Relaxed point defects in CuHg2AlSe4 (I-4)

Each is one defect in a periodic cell, named by the atoms that it adds and removes. Nearby atoms may have rearranged, and its site needn't be the most stable one. Unless it was free, the lattice is the bulk crystal's, which may come from another functional.

Hg in place of one Cu atom (Al16Cu15Hg33Se64, charge +1), relaxed in r2SCAN+rVV10:
128
Lattice="0 -11.7748 -11.4657 -11.7748 0 -11.4657 11.7748 0 -11.4657" pbc="T T T"
Se 1.724 -10.352 -30.085
Hg 0 -11.771 -28.569
Hg 0.022 -5.89 -28.631
Se 1.49 -7.612 -27.259
Se -1.502 -10.053 -27.249
Se 4.397 -10.058 -27.243
Al -0.003 -8.83 -25.836
Hg -2.941 -5.892 -25.755
Hg 2.955 -5.908 -25.784
Hg 2.937 -11.769 -25.746
Se -4.658 -10.278 -24.372
Se 1.224 -10.275 -24.37
Se 7.084 -10.276 -24.366
Se -1.24 -7.392 -24.373
Se 4.654 -7.37 -24.357
Se 1.211 -4.421 -24.399
Cu -5.861 -11.77 -22.95
Cu 0.001 -11.773 -22.96
Cu -0.005 -5.91 -22.969
Hg -2.945 -8.838 -22.881
Hg 2.931 -8.823 -22.901
Hg -8.729 -8.764 -22.78
Hg -3.039 -2.999 -22.794
Se -7.311 -10.558 -21.493
Se -1.454 -10.547 -21.519
Se 4.423 -10.532 -21.52
Se -4.444 -7.121 -21.532
Se 1.448 -7.115 -21.516
Se 7.335 -7.117 -21.503
Se -1.463 -4.68 -21.53
Se 4.44 -4.657 -21.504
Se 10.193 -10.344 -21.395
Se 1.58 -1.426 -21.393
Al 2.944 -11.771 -20.104
Al 8.796 -11.765 -20.075
Al -2.962 -5.9 -20.105
Al 2.939 -5.888 -20.104
Hg -5.865 -8.813 -19.99
Hg -0.008 -8.834 -20.021
Hg 5.879 -8.838 -20.015
Hg -5.912 -2.958 -19.993
Hg 5.895 -2.938 -20.015
Hg -11.687 -8.733 -19.903
Hg -0.095 -3.044 -19.909
Se -4.157 -10.323 -18.633
Se 1.722 -10.316 -18.642
Se 7.574 -10.327 -18.609
Se -7.602 -7.329 -18.638
Se -1.717 -7.329 -18.645
Se 4.178 -7.324 -18.641
Se 10.045 -7.322 -18.61
Se 1.729 -4.45 -18.612
Se -4.171 -4.439 -18.64
Se 7.599 -4.448 -18.641
Se -1.72 -1.418 -18.622
Se 4.2 -1.445 -18.608
Hg -0.001 -11.773 -17.216
Hg -5.881 -11.743 -17.16
Cu -8.821 -8.83 -17.228
Cu -2.941 -8.815 -17.23
Cu 2.946 -8.814 -17.242
Cu 8.816 -8.827 -17.218
Hg -5.885 -5.883 -17.163
Hg -0.023 -5.879 -17.164
Hg 5.886 -5.883 -17.158
Cu -2.951 -2.938 -17.23
Cu 2.957 -2.946 -17.218
Hg -5.893 -0.024 -17.154
Se -1.469 -10.056 -15.807
Se 4.409 -10.047 -15.814
Se -4.402 -7.6 -15.785
Se 1.486 -7.578 -15.812
Se 7.369 -7.593 -15.784
Se -7.372 -4.173 -15.783
Se -1.49 -4.159 -15.793
Se 4.402 -4.181 -15.78
Se 10.288 -4.197 -15.809
Se -4.398 -1.716 -15.778
Se 1.5 -1.719 -15.785
Se 7.364 -1.727 -15.819
Hg -3.042 -11.696 -14.404
Al -5.907 -8.811 -14.366
Al 0.004 -8.805 -14.398
Al 5.89 -8.837 -14.371
Al -5.868 -2.962 -14.365
Al 0.004 -2.943 -14.37
Al 5.884 -2.937 -14.372
Hg -8.745 -0.074 -14.394
Hg -2.959 -5.861 -14.321
Hg 2.933 -5.884 -14.286
Hg -2.941 -0.003 -14.28
Se 1.415 -10.165 -13.021
Se 10.363 -1.599 -13.03
Se 4.663 -7.375 -12.92
Se -1.208 -7.347 -12.938
Se -4.651 -4.399 -12.888
Se 1.24 -4.378 -12.904
Se 7.111 -4.397 -12.92
Se -7.083 -1.493 -12.903
Se -1.222 -1.494 -12.906
Se 4.66 -1.491 -12.909
Hg -3.006 -8.725 -11.567
Hg -8.767 -3.039 -11.562
Hg -0.001 -11.773 -11.478
Cu -5.886 -5.886 -11.481
Cu 0.006 -5.861 -11.502
Cu 5.886 -5.885 -11.507
Cu 5.863 0.001 -11.484
Hg -2.929 -2.94 -11.435
Hg 2.95 -2.928 -11.418
Se 1.458 -7.092 -10.057
Se -1.449 -4.657 -10.052
Se 4.442 -4.651 -10.067
Se -4.425 -1.241 -10.052
Se 1.453 -1.227 -10.052
Se 7.313 -1.217 -10.029
Al -2.938 -5.885 -8.639
Al 2.961 -5.871 -8.638
Hg 0.005 -2.94 -8.555
Al -8.796 -0.007 -8.608
Al -2.944 -0.002 -8.637
Se 1.719 -4.44 -7.179
Se -1.722 -1.457 -7.174
Se 4.161 -1.446 -7.167
Cu -2.944 -2.961 -5.775
Cu 2.946 -2.955 -5.764
Se 1.471 -1.718 -4.343
Al -0.003 -2.968 -2.933

One Cu vacancy (Al16Cu15Hg32Se64, charge -1), relaxed in r2SCAN+rVV10:
127
Lattice="0 -11.7748 -11.4657 -11.7748 0 -11.4657 11.7748 0 -11.4657" pbc="T T T"
Hg -0.053 -8.947 -31.57
Se 1.736 -10.317 -30.099
Hg -5.908 -11.764 -28.603
Hg 0.006 -5.921 -28.641
Se -1.473 -10.07 -27.25
Se 4.416 -10.071 -27.246
Se 1.504 -7.598 -27.237
Hg -2.94 -11.772 -25.75
Al 0.007 -8.832 -25.832
Hg -2.954 -5.886 -25.738
Hg 2.942 -5.874 -25.709
Se -4.658 -10.28 -24.364
Se 1.24 -10.276 -24.364
Se 7.165 -10.282 -24.371
Se -1.219 -7.379 -24.364
Se 4.672 -7.401 -24.376
Se 1.245 -4.37 -24.353
Cu 5.923 -11.769 -22.967
Cu -0.002 -5.856 -22.953
Hg -2.939 -8.827 -22.898
Hg 2.954 -8.829 -22.874
Hg 8.908 -8.921 -22.783
Hg 2.884 -2.858 -22.781
Se 10.387 -10.703 -21.579
Se 1.403 -1.078 -21.578
Se 4.446 -10.552 -21.522
Se -7.362 -10.535 -21.533
Se -1.452 -10.545 -21.519
Se -4.417 -7.116 -21.506
Se 1.453 -7.116 -21.52
Se 7.37 -7.13 -21.547
Se 4.419 -4.653 -21.549
Se -1.446 -4.62 -21.506
Al 8.844 -11.76 -20.102
Al -2.926 -5.868 -20.103
Al 2.943 -5.878 -20.105
Hg 0.064 -2.832 -20.102
Hg -5.904 -8.847 -20.042
Hg 0.008 -8.834 -20.008
Hg 5.905 -8.82 -20.029
Hg 5.88 -2.961 -20.029
Hg -5.863 -2.931 -20.04
Se 10.085 -7.367 -18.666
Se 1.706 -4.411 -18.667
Se -4.171 -10.323 -18.644
Se 1.717 -10.34 -18.633
Se 7.594 -10.332 -18.629
Se -7.588 -7.334 -18.63
Se -1.706 -7.325 -18.637
Se 4.177 -7.331 -18.644
Se -4.172 -4.442 -18.632
Se 7.611 -4.449 -18.646
Se -1.72 -1.459 -18.631
Se 4.196 -1.446 -18.628
Cu -8.816 -8.83 -17.217
Cu -2.934 -8.83 -17.232
Cu 2.955 -8.838 -17.228
Cu 8.845 -8.835 -17.233
Hg 0.009 -5.854 -17.177
Hg 5.894 -5.888 -17.157
Cu -2.942 -2.948 -17.218
Cu 2.947 -2.944 -17.233
Hg 0.008 0.001 -17.208
Hg -5.88 -5.886 -17.148
Hg 5.921 -0.011 -17.139
Se 4.372 -10.078 -15.751
Se -1.485 -10.045 -15.78
Se -4.39 -7.6 -15.785
Se 1.499 -7.576 -15.806
Se 7.378 -7.61 -15.784
Se -7.375 -4.181 -15.784
Se -1.492 -4.183 -15.769
Se 4.41 -4.171 -15.781
Se 10.286 -4.206 -15.804
Se -4.404 -1.71 -15.784
Se 1.486 -1.712 -15.787
Se 7.414 -1.704 -15.755
Al -5.858 -8.851 -14.364
Al 0.035 -8.821 -14.371
Al 5.88 -8.835 -14.366
Al -5.905 -2.929 -14.365
Al 0.006 -2.948 -14.366
Al 5.908 -2.945 -14.365
Hg 2.959 -5.895 -14.275
Hg 2.947 -0.008 -14.285
Hg 2.841 -11.74 -14.197
Hg -2.934 -5.907 -14.244
Hg 8.939 -0.043 -14.196
Se 1.091 -10.319 -12.855
Se -1.232 -7.407 -12.888
Se 4.659 -7.397 -12.881
Se -4.659 -4.377 -12.909
Se 1.232 -4.398 -12.896
Se 7.131 -4.378 -12.878
Se -7.153 -1.497 -12.908
Se -1.226 -1.501 -12.901
Se 4.671 -1.497 -12.9
Se 10.696 -1.459 -12.858
Hg 2.864 -8.895 -11.526
Cu -5.878 -5.891 -11.504
Cu 0.017 -5.922 -11.486
Cu 5.896 -5.888 -11.483
Hg 8.926 -2.879 -11.52
Cu -5.913 -0.009 -11.502
Cu 0.007 -0.002 -11.494
Hg -2.941 -2.946 -11.41
Hg 2.955 -2.949 -11.432
Se -1.444 -4.665 -10.057
Se -4.436 -1.228 -10.056
Se 1.464 -1.237 -10.052
Se 7.372 -1.244 -10.064
Se 1.461 -7.16 -10.04
Se 4.431 -4.663 -10.041
Al -2.931 -5.903 -8.638
Al 2.939 -5.911 -8.637
Al -8.83 -0.02 -8.636
Al -2.941 -0.002 -8.636
Al 2.953 -0.003 -8.635
Hg -0.002 -2.947 -8.544
Se 1.718 -4.452 -7.174
Se 4.184 -1.454 -7.175
Se -1.705 -1.438 -7.166
Cu 2.947 -2.95 -5.768
Cu -2.94 -2.943 -5.763
Hg 0.006 0 -5.638
Se 1.495 -1.736 -4.319
Al -0.024 -2.96 -2.907

Cu in place of one Hg atom (Al16Cu17Hg31Se64, charge -1), relaxed in r2SCAN+rVV10:
128
Lattice="0 -11.7748 -11.4657 -11.7748 0 -11.4657 11.7748 0 -11.4657" pbc="T T T"
Al 2.896 -11.761 -31.528
Hg 0.093 -8.905 -31.379
Se 1.613 -10.489 -29.96
Cu -2.863 -8.9 -28.652
Cu 2.894 -8.902 -28.726
Hg 5.854 -11.762 -28.603
Hg -0.021 -5.917 -28.631
Se -1.303 -10.193 -27.399
Se 1.491 -7.611 -27.261
Se 4.367 -10.075 -27.221
Al -0.008 -8.884 -25.879
Hg -2.852 -11.653 -25.838
Hg -8.825 -11.765 -25.735
Hg -2.951 -5.902 -25.742
Hg 2.929 -5.898 -25.75
Se -4.652 -10.306 -24.381
Se 1.238 -10.295 -24.389
Se 7.126 -10.27 -24.356
Se -1.224 -7.417 -24.398
Se 4.658 -7.387 -24.366
Se 1.228 -4.392 -24.363
Cu -0.014 -5.906 -22.97
Cu -5.9 -11.771 -22.946
Hg 2.931 -8.851 -22.911
Hg -8.838 -8.814 -22.868
Hg -2.953 -8.834 -22.908
Hg -2.935 -2.96 -22.865
Hg 8.848 -8.839 -22.844
Hg 2.926 -2.935 -22.843
Se -7.37 -10.548 -21.497
Se -1.459 -10.545 -21.521
Se 4.437 -10.541 -21.51
Se 10.34 -10.541 -21.489
Se -4.43 -7.121 -21.514
Se 1.455 -7.128 -21.52
Se 7.336 -7.121 -21.508
Se -1.431 -4.658 -21.498
Se 4.433 -4.659 -21.51
Se 1.431 -1.237 -21.487
Al -2.938 -5.885 -20.1
Al 2.931 -5.882 -20.096
Al -2.899 -0.016 -20.061
Hg -5.893 -8.836 -20.009
Hg -0.013 -8.826 -20.01
Hg 5.891 -8.841 -19.977
Hg -5.886 -2.938 -20.01
Hg 5.878 -2.941 -19.979
Hg -0.097 -2.876 -19.912
Se 10.067 -7.365 -18.651
Se -4.179 -10.336 -18.627
Se 1.713 -10.328 -18.637
Se 7.617 -10.333 -18.621
Se -7.625 -7.356 -18.628
Se -1.714 -7.328 -18.623
Se 4.175 -7.317 -18.626
Se 7.597 -4.463 -18.629
Se -4.147 -4.418 -18.631
Se 1.705 -4.414 -18.65
Se 4.154 -1.444 -18.622
Se -1.612 -1.286 -18.494
Cu -2.892 -2.872 -17.258
Hg -0.001 -11.773 -17.152
Cu -2.953 -8.831 -17.222
Cu 2.947 -8.824 -17.229
Hg -5.887 -5.881 -17.189
Hg 0.016 -5.856 -17.16
Cu 2.862 -2.882 -17.185
Cu 0.004 -0.001 -17.207
Hg 5.888 -5.89 -17.092
Hg -5.855 -0.012 -17.134
Se 1.302 -1.589 -15.931
Se -1.493 -10.066 -15.778
Se 4.402 -10.065 -15.789
Se -4.409 -7.596 -15.784
Se 1.486 -7.596 -15.787
Se 7.405 -7.639 -15.792
Se -7.37 -4.18 -15.781
Se -1.494 -4.166 -15.792
Se 10.285 -4.183 -15.786
Se 4.369 -4.142 -15.792
Se -4.368 -1.702 -15.756
Se 7.369 -1.714 -15.793
Al -5.894 -8.841 -14.368
Al -0.001 -8.828 -14.368
Al 5.897 -8.844 -14.366
Al -5.882 -2.936 -14.368
Al 0.006 -2.896 -14.411
Al 5.876 -2.937 -14.367
Hg 2.845 -0.12 -14.373
Hg -2.937 -5.878 -14.285
Hg 2.947 -5.879 -14.278
Hg 8.819 -0.013 -14.273
Se 1.227 -10.272 -12.896
Se -1.231 -7.384 -12.9
Se 4.662 -7.389 -12.908
Se -4.661 -4.389 -12.897
Se 1.224 -4.361 -12.931
Se 7.115 -4.387 -12.907
Se -7.127 -1.507 -12.891
Se -1.24 -1.481 -12.927
Se 4.652 -1.472 -12.918
Se 10.546 -1.503 -12.899
Cu -5.89 -5.89 -11.489
Cu 0.011 -5.873 -11.505
Cu 5.887 -5.887 -11.494
Cu -0.003 -0.001 -11.513
Cu 5.899 -0.007 -11.48
Hg -2.932 -2.922 -11.447
Hg 2.953 -2.935 -11.443
Se -1.459 -4.651 -10.058
Se 1.454 -1.232 -10.053
Se 1.43 -7.122 -10.031
Se 4.428 -4.655 -10.049
Se -4.439 -1.238 -10.043
Se 7.368 -1.229 -10.03
Al -2.934 -5.898 -8.634
Al 2.937 -5.894 -8.634
Al -2.948 0 -8.634
Al 2.946 -0.003 -8.634
Hg 0.006 -2.952 -8.545
Se 1.713 -4.448 -7.16
Se -1.716 -1.449 -7.169
Se 4.178 -1.44 -7.159
Cu -2.951 -2.955 -5.765
Cu 2.947 -2.947 -5.756
Se 1.49 -1.711 -4.314
Al -0.002 -2.95 -2.904
Cu -0.002 -0.002 -0.011
